Relaxed surfaces of AlGeTe3 (R-3)

Miller indices refer to the conventional cell with roughly a = 6.9 Å, c = 21.2 Å. A slab's termination, or an adsorbate's site, needn't be the most stable one. Unless it was free, the lattice is the bulk crystal's, which may come from another functional.

A (0001) slab (4 Al, 4 Ge and 12 Te atoms), relaxed in r2SCAN+D4:
20
Lattice="6.9364 0 0 -3.4682 6.0071 0 0 0 24.9384" pbc="T T F"
Te 2.513 0.003 7.124
Te 5.677 2.175 7.124
Te 2.214 3.829 7.124
Ge 0 0 7.714
Al 3.468 2.002 8.889
Al 0 4.005 8.882
Ge 0 0 10.098
Te 1.253 2.185 10.658
Te -2.203 3.83 10.658
Te 0.95 6 10.658
Te 2.203 0.175 14.28
Te 5.683 1.82 14.28
Te 2.518 4.012 14.28
Ge 0 4.005 14.84
Al 3.468 2.002 16.049
Al 0 0 16.057
Ge 0 4.005 17.224
Te 4.722 0.175 17.815
Te 1.259 1.83 17.815
Te 4.424 4.002 17.815

A (10-17) slab (8 Al, 8 Ge and 24 Te atoms), relaxed in r2SCAN+D4:
40
Lattice="6.9364 0 0 -3.4682 15.7339 0 0 0 27.5776" pbc="T T F"
Te -1.883 14.35 7.263
Te 4.672 0.911 7.971
Ge 0.207 0.377 8.575
Te 1.358 2.648 9.103
Al 0.051 14.501 9.07
Te 4.764 4.232 9.864
Te 1.961 12.951 10.09
Al 3.489 1.855 10.641
Ge 3.347 15.058 10.688
Te 0.982 6.127 10.84
Ge 3.497 5.897 11.387
Te -1.105 14.907 11.447
Al 0.03 3.548 11.492
Te 4.744 8.104 11.843
Te 5.652 1.107 12.178
Te 1.258 9.543 12.58
Te 2.204 2.618 13.022
Al 0 7.12 13.331
Ge 3.469 4.818 13.516
Te -2.524 11.527 13.58
Te -0.944 4.528 13.998
Ge -0.001 11.236 14.062
Al 3.468 8.935 14.247
Te 1.264 13.436 14.555
Te 2.211 6.512 14.998
Te -2.184 14.947 15.4
Te -1.276 7.95 15.735
Te 4.574 1.148 16.131
Al 3.438 12.506 16.086
Ge -0.029 10.158 16.191
Te 2.487 9.927 16.738
Ge 0.121 0.997 16.89
Al -0.02 14.199 16.937
Te 1.507 3.104 17.488
Te -1.296 11.823 17.713
Al 3.418 1.553 18.507
Te 2.11 13.406 18.475
Ge 3.261 15.677 19.002
Te -1.203 15.144 19.607
Te 5.352 1.704 20.314
